Relaxed structures: amorphous SiO2/HfO2 with an oxide layer of 75% Ge and 25% Hg

Each slab has the added oxide between SiO2 below and HfO2 above. Learned potentials melted, quenched and relaxed it. DFT then relaxed only its middle, for up to 12 steps.

A slab (Ge6Hf24Hg2O110Si24), relaxed in r2SCAN:
166
Lattice="10.5 0 0 0 10.5 0 0 0 29" pbc="T T F"
O 9.397 2.346 5.153
O 0.727 4.237 5.187
O 8.346 4.826 5.16
O 1.41 1.772 5.623
Si 9.644 3.925 5.555
O 10.32 10.194 5.644
O 3.377 3.662 5.83
O 6.551 6.678 5.767
Si 10.37 1.303 5.939
Si 1.814 3.294 6.033
O 2.364 9.515 6.148
Si 7.235 5.285 6.277
O 6.019 4.172 6.422
O 4.699 8.564 6.372
Si 0.819 9.331 6.599
O 4.219 6.012 6.691
Si 4.443 4.417 6.814
Si 5.361 7.169 6.759
O 0.429 7.787 6.927
O 9.6 4.135 7.142
Si 3.451 9.07 7.276
O 9.992 1.498 7.521
O 1.483 3.366 7.631
O 7.773 5.666 7.786
O 2.749 7.837 8.114
O 0.869 9.965 8.099
O 4.112 3.984 8.339
Si 0.24 4.218 8.26
Si 1.226 7.245 8.276
O 5.928 7.349 8.287
O 4.053 10.207 8.279
O 0.948 5.666 8.372
Si 10.428 0.563 8.774
Si 7.394 6.857 8.847
O 8.151 8.303 8.872
O 6.456 10.457 9.196
O 9.078 0.09 9.489
Si 4.887 0.21 9.546
O 10.348 3.7 9.708
O 0.741 7.75 9.723
Si 7.785 9.674 9.682
O 4.592 1.781 9.789
Si 3.969 3.288 9.795
O 0.779 1.288 9.944
O 2.439 3.223 10.39
O 7.707 6.267 10.352
Si 0.9 2.778 10.558
O 4.799 4.304 10.694
O 4.412 9.846 10.831
O 7.543 9.399 11.247
Si 0.913 7.445 11.293
O 1.733 6.06 11.692
Si 8.521 6.426 11.786
O 9.875 7.314 11.793
O 1.771 8.652 11.951
O 0.317 2.933 12.062
O 9.012 4.913 12.207
Hg 5.771 4.421 12.352
Hf 3.652 9.059 12.425
O 3.913 7.114 12.772
O 7.511 7.313 12.751
Si 7.315 8.943 12.768
Si 9.578 3.557 12.914
Si 2.704 6.066 13.016
O 8.423 2.376 13.276
O 5.805 9.468 13.274
O 3.337 4.644 13.508
O 3.073 0.11 13.6
O 8.39 9.694 13.699
O 6.982 4.882 13.799
Hg 5.455 0.923 14.074
O 0.131 0.594 14.189
O 1.708 6.508 14.23
Ge 1.798 0.84 14.528
O 10.04 3.694 14.508
O 2.017 2.533 14.608
O 4.915 2.738 14.907
Ge 3.369 3.578 14.919
Ge 8.883 2.413 15.026
O 0.405 8.677 14.992
Ge 9.545 9.828 14.987
Si 1.573 7.647 15.341
O 3.064 8.421 15.318
Ge 7.073 4.842 15.479
O 8.193 6.186 15.82
O 8.958 0.875 16
O 7.761 3.314 16.025
O 2.24 0.252 16.208
O 8.592 8.866 16.238
Si 3.457 9.611 16.33
O 2.902 4.343 16.447
O 5.623 5.215 16.367
O 4.934 10.24 16.372
O 1.391 6.995 16.798
Si 8.325 7.413 16.83
Hf 2.037 5.447 17.805
O 9.512 7.049 17.923
O 6.983 7.36 17.871
O 3.13 9.188 17.87
O 0.225 1.733 18.145
O 7.125 1.813 18.102
O 0.115 9.688 18.07
Hf 5.549 0.479 18.238
O 3.641 1.416 18.239
Hf 5.632 5.748 18.241
O 7.202 9.86 18.216
Hf 8.928 0.41 18.311
O 0.086 4.716 18.289
O 3.739 6.505 18.256
Hf 1.782 0.329 18.447
O 7.516 4.835 18.449
Ge 9.103 5.486 18.923
O 5.277 4.034 19.296
O 2.197 4.022 19.368
Hf 0.301 3.053 19.625
Hf 7.222 3.054 19.634
Hf 3.497 8.071 19.596
Hf 0.085 8.257 19.573
O 5.174 9.413 19.578
Hf 3.725 2.778 19.683
Hf 7.017 8.444 19.668
O 1.728 6.847 19.903
O 1.846 9.398 19.934
O 8.899 9.36 19.878
O 8.884 1.581 20.017
O 1.884 1.601 20.13
O 5.5 1.609 20.11
O 9.049 4.063 20.108
O 5.509 6.915 20.08
O 8.924 6.769 20.174
O 0.152 2.738 21.744
O 3.658 2.734 21.741
O 7.158 2.736 21.742
O 0.15 7.989 21.756
O 3.657 7.986 21.753
O 7.158 7.988 21.755
O 0.159 0.209 21.942
O 3.659 0.207 21.939
O 7.16 0.208 21.942
O 0.16 5.462 21.949
O 3.66 5.46 21.945
O 7.161 5.461 21.947
Hf 1.909 1.323 22.224
Hf 5.411 1.322 22.225
Hf 8.909 1.326 22.227
Hf 1.909 6.575 22.239
Hf 5.412 6.574 22.238
Hf 8.909 6.578 22.242
Hf 0.16 3.986 23.331
Hf 3.66 3.985 23.327
Hf 7.161 3.985 23.33
Hf 0.158 9.242 23.337
Hf 3.659 9.241 23.334
Hf 7.159 9.24 23.336
O 1.909 2.692 23.695
O 5.409 2.691 23.697
O 8.908 2.693 23.702
O 1.907 7.946 23.709
O 5.408 7.945 23.71
O 8.907 7.946 23.717
O 1.913 5.133 23.761
O 5.41 5.132 23.76
O 8.911 5.134 23.762
O 1.91 10.388 23.756
O 5.408 10.388 23.756
O 8.91 10.389 23.758

A slab (Ge6Hf24Hg2O110Si24), relaxed in r2SCAN:
166
Lattice="10.5 0 0 0 10.5 0 0 0 29" pbc="T T F"
O 6.332 1.3 5.148
O 9.19 0.723 5.169
O 3.861 0.31 5.311
O 1.359 10.039 5.395
O 3.289 8.157 5.575
O 3.444 5.372 5.728
Si 7.74 1.018 5.922
Si 10.483 0.13 6.04
Si 4.929 1.329 6.002
Si 2.856 9.693 5.957
O 4.402 2.863 6.082
Si 3.821 6.833 6.354
O 5.456 6.79 6.371
O 7.414 4.981 6.641
O 1.947 3.514 6.727
Si 3.469 4.04 6.677
O 8.003 7.577 6.737
O 7.447 10.14 6.704
O 0.426 1.409 6.91
O 7.867 2.301 6.909
O 9.841 3.925 6.875
O 9.927 9.384 6.913
Si 6.879 6.454 7.066
Si 0.567 2.962 7.301
Si 8.284 3.799 7.337
Si 8.409 9.022 7.342
O 5.157 0.792 7.535
O 3.045 9.826 7.588
O 3.082 6.84 7.832
O 3.98 4.497 8.182
O 5.314 8.679 8.355
Si 4.472 10.071 8.361
O 6.716 6.516 8.685
O 0.556 2.949 8.919
O 8.104 3.951 8.929
O 8.279 9.181 8.934
Si 3.444 5.809 8.975
O 3.086 2.385 9.433
O 5.959 2.407 9.517
Si 5.74 7.525 9.469
O 2.062 5.407 9.678
O 4.422 0.219 9.863
O 4.496 6.605 9.922
Si 4.513 1.845 10.061
Si 1.589 2.486 10.059
Si 7.018 3.506 10.133
Si 8.098 8.814 10.521
O 1.204 1.053 10.726
O 6.609 8.144 10.678
O 5.961 4.452 11.023
O 9.239 7.864 11.24
O 8.022 3.02 11.296
O 8.069 10.236 11.286
O 1.465 3.529 11.367
Ge 1.99 5.675 11.386
O 2.452 7.38 11.491
O 4.409 2.4 11.583
O 0.305 5.795 11.945
Si 4.737 3.952 12.029
O 3.495 4.978 11.98
Si 1.219 0.493 12.253
O 2.338 9.845 12.437
Si 10.029 7.129 12.498
O 10.243 0.044 12.668
Si 8.63 0.048 12.775
Si 2.225 8.263 12.804
Si 8.378 2.944 12.872
Si 1.028 3.178 12.922
O 9.954 3.165 12.989
O 1.645 1.716 13.235
O 0.682 8.032 13.231
O 8.04 1.436 13.321
O 4.99 3.8 13.608
O 9.048 6.864 13.762
O 8.117 9.43 13.782
O 7.674 3.992 13.865
O 3.339 7.894 13.947
O 1.627 4.203 14.022
Hg 4.399 9.579 14.431
Ge 6.207 3.992 14.814
Ge 8.72 8.225 14.878
O 5.014 0.887 15.061
O 5.878 5.634 15.411
O 7.195 7.809 15.626
Ge 1.373 3.784 15.717
Hg 3.7 6.399 15.864
O 2.737 2.662 16.145
O 10.214 3.493 16.088
O 9.787 8.746 16.096
O 6.066 3.044 16.219
Ge 3.821 1.247 16.288
O 2.917 10.264 16.429
Ge 6.956 6.429 16.673
O 1.951 4.958 16.86
O 7.767 5.009 17.422
O 5.684 7.073 17.691
O 3.316 7.201 17.774
O 4.374 1.912 17.899
Hf 9.681 3.536 18.048
O 7.947 10.14 18.002
O 0.819 10.311 17.966
O 8.039 2.435 18.088
O 4.541 4.641 18.064
O 8.12 7.515 18.064
O 0.89 7.77 18.094
Hf 2.56 9.108 18.107
O 0.984 2.645 18.245
Hf 6.262 3.551 18.206
Hf 9.752 9.004 18.154
Hf 2.85 3.559 18.323
O 4.616 9.673 18.289
Hf 6.433 8.914 18.506
O 9.886 5.197 19.175
Hf 4.459 6.32 19.332
Hf 8.03 1.011 19.592
Hf 0.914 1.06 19.577
O 2.583 5.128 19.575
O 6.434 5.079 19.636
Hf 8.093 6.229 19.611
Hf 1.077 6.499 19.588
Hf 4.519 0.785 19.675
O 2.654 10.393 19.716
O 9.71 10.385 19.828
O 6.129 2.349 19.896
O 2.879 2.391 20.016
O 9.701 2.44 19.999
O 2.79 7.685 20.047
O 6.345 10.336 19.992
O 6.254 7.625 20.063
O 9.735 7.642 20.057
O 1.006 1.26 21.682
O 4.502 1.26 21.684
O 8.005 1.26 21.683
O 1.006 6.511 21.687
O 4.503 6.51 21.688
O 8.002 6.511 21.687
O 1.003 3.781 21.875
O 4.504 3.782 21.88
O 8.004 3.782 21.878
O 1.003 9.031 21.878
O 4.507 9.034 21.877
O 8.003 9.031 21.881
Hf 2.753 2.664 22.168
Hf 6.253 2.665 22.168
Hf 9.754 2.664 22.168
Hf 2.755 7.914 22.171
Hf 6.252 7.913 22.174
Hf 9.754 7.914 22.172
Hf 1.004 5.247 23.266
Hf 4.503 5.248 23.269
Hf 8.004 5.248 23.267
Hf 1.004 10.499 23.264
Hf 4.505 10.499 23.265
Hf 8.004 10.497 23.266
O 2.752 1.288 23.64
O 6.255 1.282 23.635
O 9.754 1.284 23.637
O 2.753 6.538 23.643
O 6.251 6.533 23.643
O 9.754 6.535 23.641
O 2.751 4.096 23.695
O 6.255 4.093 23.697
O 9.754 4.094 23.695
O 2.755 9.348 23.694
O 6.253 9.342 23.702
O 9.755 9.344 23.698

A slab (Ge6Hf24Hg2O110Si24), relaxed in r2SCAN:
166
Lattice="10.5 0 0 0 10.5 0 0 0 29" pbc="T T F"
O 3.067 4.83 5.196
O 5.625 4.54 5.316
O 4.667 7.1 5.264
O 2.52 8.545 5.391
O 5.421 1.825 5.577
O 1.335 2.779 5.606
O 0.708 10.421 5.649
Si 4.436 5.567 5.71
O 0.04 7.7 5.726
O 4.965 9.688 5.709
O 9.241 5.176 5.837
Si 4.02 8.399 6
O 3.071 0.876 6.097
O 7.597 3.036 6.075
Si 1.106 8.886 6.109
Si 1.522 1.25 6.211
Si 5.995 3.208 6.181
Si 2.011 4.146 6.238
Si 4.64 0.647 6.342
Si 10.241 6.297 6.504
O 1.077 5.396 6.692
Si 8.636 4.002 6.806
O 4.352 5.691 7.331
O 9.753 3.099 7.547
O 2.792 3.655 7.591
O 3.855 8.33 7.63
O 5.402 3.393 7.705
O 1.316 8.785 7.735
O 1.115 1.322 7.756
O 5.012 0.699 7.927
O 9.558 6.74 7.923
O 7.817 4.798 7.962
Si 4.153 4.334 8.19
Si 10.461 2.067 8.565
Si 2.661 8.774 8.652
Si 8.626 5.834 8.892
Si 4.881 0.038 9.384
O 9.671 0.94 9.447
O 7.434 6.971 9.464
O 3.315 9.994 9.484
O 0.622 3.115 9.57
O 6.114 9.468 9.559
O 2.554 7.482 9.658
O 4.276 4.481 9.755
O 9.366 5.259 10.2
Si 6.5 8.033 10.3
O 4.929 1.192 10.527
O 4.973 7.635 10.751
Si 9.94 0.471 11
O 2.532 2.289 11.033
Si 3.413 7.309 11.041
Si 1.059 2.897 11.09
O 0.395 9.643 11.095
Si 4.638 4.739 11.312
O 0.307 7.011 11.526
Si 3.966 1.894 11.628
O 6.121 5.321 11.575
Si 10.233 5.51 11.554
O 8.53 0.183 11.721
O 0.113 1.748 11.749
O 0.908 4.389 11.7
O 3.479 5.829 11.731
O 7.301 8.379 11.708
O 2.573 8.292 12.032
Si 0.946 8.419 12.037
O 4.563 3.324 12.11
Si 7.639 9.692 12.621
O 3.696 0.902 12.873
O 9.316 5.265 12.888
O 6.263 10.388 13.11
Hg 6.306 5.962 13.449
O 0.498 8.65 13.549
Ge 4.768 0.143 14.011
O 8.477 9.324 14.006
O 0.14 3.294 14.163
Si 9.763 4.692 14.347
O 4.175 9.132 14.622
O 0.324 5.764 14.99
Ge 10.407 9.148 15.074
O 4.99 1.221 15.339
O 5.516 3.824 15.258
O 8.461 4.491 15.261
O 6.422 6.535 15.378
Hg 7.145 9.046 15.527
O 0.035 0.341 15.564
Ge 1.009 2.824 15.585
O 2.295 1.613 15.754
O 2.953 6.67 15.812
O 2.335 4.048 15.947
O 1.59 8.977 16.023
Ge 1.614 5.693 16.156
O 9.514 8.112 16.165
Hf 4.23 2.785 16.265
Hf 6.826 4.854 16.314
Hf 3.698 8.412 16.404
Ge 1.587 0.167 16.641
O 10.437 3.135 16.876
O 5.693 8.849 16.893
O 3.197 10.18 17.455
O 5.162 4.22 17.718
O 0.765 5.981 17.713
O 8.092 0.862 17.949
O 7.688 6.13 17.934
O 4.796 1.77 18.02
O 0.781 0.888 18.064
Hf 9.668 7.485 18.089
O 7.622 3.394 18.168
O 4.433 6.944 18.151
Hf 9.531 2.167 18.342
Hf 6.263 7.752 18.533
O 8.139 8.638 18.749
Ge 5.995 2.823 18.823
O 0.332 8.756 18.839
O 2.682 4.143 19.073
Hf 4.192 0.148 19.467
Hf 4.256 5.383 19.487
O 9.766 3.849 19.562
Hf 1.08 5.105 19.616
O 5.873 9.414 19.595
Hf 7.742 10.42 19.601
Hf 7.964 4.988 19.669
O 2.871 9.264 19.847
Hf 1.206 10.264 19.757
O 9.592 6.391 19.942
O 6.242 1.407 20.025
O 9.606 0.991 20.081
O 2.657 1.303 20.113
O 6.012 4.065 20.076
O 2.566 6.403 20.148
O 6.22 6.514 20.118
O 0.891 0.09 21.733
O 4.389 0.089 21.735
O 7.891 0.09 21.732
O 0.892 5.34 21.735
O 4.389 5.338 21.737
O 7.889 5.339 21.735
O 0.892 2.617 21.928
O 4.392 2.616 21.929
O 7.891 2.616 21.927
O 0.892 7.867 21.929
O 4.391 7.865 21.932
O 7.892 7.866 21.928
Hf 2.641 1.504 22.218
Hf 6.14 1.503 22.217
Hf 9.642 1.504 22.217
Hf 2.64 6.753 22.22
Hf 6.141 6.752 22.22
Hf 9.642 6.753 22.219
Hf 0.892 4.088 23.318
Hf 4.391 4.088 23.319
Hf 7.891 4.088 23.318
Hf 0.891 9.34 23.318
Hf 4.392 9.339 23.319
Hf 7.892 9.339 23.316
O 2.639 0.134 23.692
O 6.142 0.134 23.691
O 9.639 0.133 23.689
O 2.642 2.941 23.743
O 6.141 2.943 23.742
O 9.641 2.941 23.741
O 2.638 5.383 23.695
O 6.141 5.384 23.694
O 9.641 5.382 23.691
O 2.641 8.192 23.744
O 6.143 8.194 23.742
O 9.641 8.192 23.743

A slab (Ge6Hf24Hg2O110Si24), relaxed in r2SCAN:
166
Lattice="10.5 0 0 0 10.5 0 0 0 29" pbc="T T F"
O 4.816 9.271 5.227
O 5.303 1.534 5.353
O 7.318 10.379 5.438
O 2.946 6.941 5.45
O 1.127 8.597 5.541
O 5.71 4.229 5.654
Si 5.718 0.02 5.801
O 1.994 0.681 5.87
O 5.503 6.865 5.935
Si 4.252 7.87 5.943
O 0.053 6.23 6.017
Si 1.434 7.113 6.136
O 9.991 10.393 6.144
Si 5.011 2.874 6.235
O 3.381 3.003 6.201
O 7.854 5.862 6.153
O 0.699 2.908 6.311
O 8.59 2.023 6.428
Si 6.28 5.552 6.441
Si 1.025 9.971 6.37
Si 8.499 0.38 6.45
Si 2.096 2.129 6.627
Si 9.253 5.872 6.985
Si 9.8 2.844 7.158
O 5.594 0.103 7.424
O 3.852 8.416 7.41
O 9.397 4.352 7.524
O 5.571 2.79 7.78
O 1.685 7.072 7.755
O 1.512 9.627 7.9
O 8.112 10.235 7.893
O 6.005 5.307 8.043
O 2.183 1.842 8.231
O 9.069 6.907 8.249
Si 2.499 8.381 8.291
O 10.091 1.973 8.494
Si 6.66 10.375 8.606
Si 5.738 3.947 8.919
Si 0.999 2.047 9.325
O 6.261 8.965 9.419
O 6.75 1.024 9.745
O 4.307 4.035 9.704
Si 9.353 6.95 9.823
O 2.759 8.394 9.87
O 1.057 3.504 10.097
O 6.866 3.908 10.059
O 8.877 5.492 10.293
O 1.041 0.911 10.448
O 8.519 8.204 10.361
O 0.253 7.13 10.601
Si 6.926 8.153 10.668
O 6.539 6.543 10.765
Si 7.435 5.167 10.916
O 3.728 6.249 10.932
Hg 8.232 0.685 11.067
Si 4.015 4.68 11.144
Si 3.103 7.686 11.272
Si 1.179 3.789 11.696
O 2.783 3.979 11.995
Si 0.698 0.893 12.055
O 4.049 8.705 12.125
O 6.808 8.873 12.101
Si 0.489 6.746 12.174
O 9.758 0.242 12.294
O 5.125 4.355 12.25
O 0.498 5.129 12.264
O 7.84 4.775 12.405
O 1.92 7.456 12.352
O 0.709 2.483 12.502
O 1.97 0.084 12.665
Ge 3.371 9.822 13.297
O 10.069 7.324 13.389
O 6.871 2.232 13.589
Ge 7.298 3.922 13.793
Hg 6.217 8.086 13.848
O 4.62 0.343 13.866
Hf 4.248 4.22 14.054
O 3.376 5.958 14.237
O 6.058 4.89 14.577
O 8.808 3.87 14.684
O 2.743 8.903 14.734
O 0.611 0.994 14.761
Hf 6.118 1.03 15.008
Si 9.799 7.683 14.955
O 2.499 3.161 15.101
Ge 3.553 7.343 15.273
O 9.601 9.278 15.292
O 5.005 2.796 15.438
O 6.998 9.823 15.528
Si 1.287 2.193 15.571
O 8.652 6.785 15.594
O 5.212 7.665 15.569
O 0.75 7.673 15.824
Hf 0.98 9.919 16.038
O 7.974 1.574 16.245
Ge 8.918 3.034 16.189
O 0.174 2.957 16.506
O 2.144 1.182 16.622
O 4.917 0.65 16.838
O 3.004 6.591 16.825
Hf 3.75 2.375 16.863
Hf 8.277 9.984 17
O 8.628 4.202 17.442
Ge 1.374 7.085 17.431
O 10.223 0.126 17.486
O 0.363 5.665 17.46
Hf 8.257 6.175 17.494
O 2.19 8.997 17.481
O 3.378 4.111 17.846
O 6.358 6.072 17.764
O 8.776 8.14 18.022
Hf 4.537 5.813 18.333
O 7.057 0.138 18.438
Ge 5.426 0.58 18.554
O 4.541 2.105 18.846
Hf 0.011 4.133 18.825
O 1.398 2.451 19.065
O 3.92 7.405 19.191
O 1.003 7.664 19.159
O 9.325 2.632 19.323
Hf 10.323 0.973 19.421
Hf 2.881 9.006 19.391
O 9.066 5.919 19.45
O 4.574 10.089 19.716
Hf 3.09 3.346 19.805
Hf 9.679 7.895 19.867
O 9.042 9.933 19.936
O 1.563 4.789 20.008
O 4.658 4.755 19.99
O 1.436 10.29 20.042
O 3.204 1.273 21.619
O 6.7 1.269 21.62
O 10.204 1.268 21.625
O 3.206 6.523 21.626
O 6.702 6.519 21.629
O 10.201 6.519 21.629
O 3.199 3.996 21.821
O 6.7 3.995 21.82
O 10.205 3.992 21.82
O 3.2 9.247 21.824
O 6.703 9.242 21.819
O 10.201 9.243 21.816
Hf 1.452 5.107 22.113
Hf 4.95 5.109 22.114
Hf 8.454 5.109 22.111
Hf 1.45 10.359 22.105
Hf 4.953 10.357 22.107
Hf 8.451 10.358 22.106
Hf 3.201 2.52 23.206
Hf 6.7 2.521 23.204
Hf 10.202 2.522 23.207
Hf 3.201 7.773 23.21
Hf 6.702 7.771 23.211
Hf 10.202 7.775 23.208
O 1.459 1.226 23.579
O 4.953 1.226 23.578
O 8.444 1.23 23.576
O 1.45 3.667 23.639
O 4.947 3.667 23.634
O 8.453 3.669 23.631
O 1.458 6.479 23.582
O 4.952 6.476 23.588
O 8.453 6.479 23.584
O 1.447 8.92 23.633
O 4.953 8.916 23.632
O 8.452 8.92 23.632

A slab (Ge6Hf24Hg2O110Si24), relaxed in r2SCAN:
166
Lattice="10.5 0 0 0 10.5 0 0 0 29" pbc="T T F"
O 3.835 1.949 5.276
O 5.42 7.312 5.275
O 7.179 9.641 5.436
O 4.566 9.791 5.358
O 4.214 4.76 5.523
O 2.009 0.063 5.71
O 2.869 7.014 5.814
O 0.617 8.298 5.767
Si 5.799 8.831 5.841
O 9.753 10.49 5.768
Si 3.579 0.453 5.919
O 0.619 5.64 5.902
Si 4.319 6.324 6.018
O 7.817 1.751 6.125
Si 3.627 3.347 6.122
Si 8.202 0.136 6.248
O 2.006 3.444 6.3
Si 0.658 9.84 6.264
O 9.778 3.491 6.41
Si 1.352 7.005 6.362
Si 0.667 4.243 6.732
Si 8.435 2.931 7.11
O 5.976 8.555 7.434
O 3.978 0.544 7.497
O 4.425 3.103 7.518
O 7.401 4.099 7.633
O 4.625 6.351 7.621
O 8.092 10.269 7.843
O 0.725 9.852 7.873
O 1.272 7.04 7.996
O 0.771 4.534 8.331
Si 4.677 1.736 8.356
Si 5.634 7.336 8.447
O 8.822 2.155 8.477
O 6.238 1.427 8.68
Si 7.788 0.97 8.891
O 6.863 6.361 8.897
Si 7.028 4.761 9.059
Si 0.887 5.951 9.175
O 2.985 9.434 9.266
Si 1.458 9.993 9.282
O 1.361 1.084 9.538
O 3.927 1.86 9.754
O 5.726 4.084 9.78
O 5.025 7.886 9.827
O 10.099 6.532 10.013
O 8.246 4.48 10.076
O 8.106 0.705 10.436
O 2.002 5.719 10.352
Si 3.98 8.931 10.443
O 0.826 9.217 10.575
Si 1.335 1.709 11.025
O 1.553 3.289 10.955
O 4.817 10.202 11.05
Si 4.235 1.205 11.201
Si 5.363 3.866 11.361
Si 2.315 4.606 11.503
O 3.928 4.532 11.643
Si 9.746 6.865 11.591
O 3.076 8.251 11.601
O 10.448 1.222 11.663
Si 8.164 4.326 11.681
O 2.696 1.081 11.769
Si 8.831 1.27 11.792
O 5.253 2.295 11.842
Si 1.522 8.62 11.943
O 8.685 8.002 12.011
O 8.54 2.837 12.103
O 6.607 4.565 12.162
O 9.194 5.445 12.264
O 0.647 7.309 12.321
O 8.252 0.351 12.952
O 1.775 4.786 13.034
O 1.516 9.649 13.176
Hf 8.227 9.028 13.698
O 1.469 1.969 13.754
O 4.083 0.43 13.874
Ge 2.332 0.452 14.02
Ge 1.471 3.628 14.336
Hg 4.472 6.243 14.709
O 7.755 7.283 14.761
O 9.738 9.342 14.861
O 6.458 9.499 14.859
O 10.384 4.015 15.014
Hg 9.015 5.661 14.987
Ge 5.345 0.389 15.141
O 6.095 1.927 15.321
O 2.691 3.633 15.536
O 1.84 10.45 15.686
O 9.905 1.507 15.802
Ge 0.086 10.397 15.95
Hf 6.494 7.853 16.413
O 8.356 3.809 16.504
O 4.481 10.425 16.56
Ge 9.941 3.048 16.755
Hf 6.468 3.186 16.852
O 4.824 4.22 16.882
O 7.458 6.323 17.177
Hf 2.984 3.666 17.502
O 0.718 4.072 17.514
O 10.219 9.736 17.543
O 4.886 7.721 17.627
O 1.84 1.708 17.816
O 7.235 9.114 17.773
Hf 3.152 0.166 17.994
O 6.897 1.543 17.964
O 2.668 5.638 18.14
O 2.347 8.68 18.129
O 9.575 1.987 18.282
Hf 8.46 0.209 18.448
O 4.201 2.186 18.427
Ge 3.333 7.216 18.656
O 6.845 4.203 18.838
Hf 8.213 5.862 18.934
O 9.993 7.054 18.939
Hf 0.791 5.285 19.411
Hf 0.584 8.774 19.413
O 4.607 10.27 19.365
Hf 0.682 1.745 19.515
O 9.528 4.492 19.488
Hf 5.86 8.614 19.509
Hf 5.676 1.544 19.59
O 1.871 0.09 19.86
O 1.782 3.502 19.93
O 9.818 10.434 19.878
O 7.108 0.005 20.002
O 6.782 3.316 19.967
O 1.809 7.112 19.995
O 7.284 7.22 20.008
O 4.409 7.347 20.006
O 0.683 1.808 21.642
O 5.929 1.823 21.641
O 0.687 5.311 21.643
O 5.932 5.313 21.641
O 0.68 8.816 21.637
O 5.931 8.811 21.634
O 3.208 1.817 21.84
O 8.457 1.817 21.836
O 3.21 5.315 21.837
O 8.462 5.311 21.83
O 3.208 8.816 21.829
O 8.454 8.813 21.84
Hf 2.092 0.065 22.123
Hf 7.345 0.065 22.122
Hf 2.095 3.566 22.128
Hf 7.341 3.566 22.126
Hf 2.095 7.066 22.12
Hf 7.344 7.06 22.122
Hf 4.678 1.817 23.227
Hf 9.929 1.812 23.224
Hf 4.68 5.316 23.226
Hf 9.928 5.311 23.224
Hf 4.678 8.815 23.217
Hf 9.931 8.812 23.222
O 0.722 0.06 23.596
O 3.531 0.064 23.648
O 5.971 0.067 23.589
O 8.782 0.066 23.65
O 0.721 3.561 23.598
O 5.972 3.568 23.601
O 0.722 7.067 23.59
O 3.531 7.069 23.647
O 5.972 7.066 23.593
O 8.782 7.058 23.65
O 3.531 3.569 23.657
O 8.78 3.566 23.652
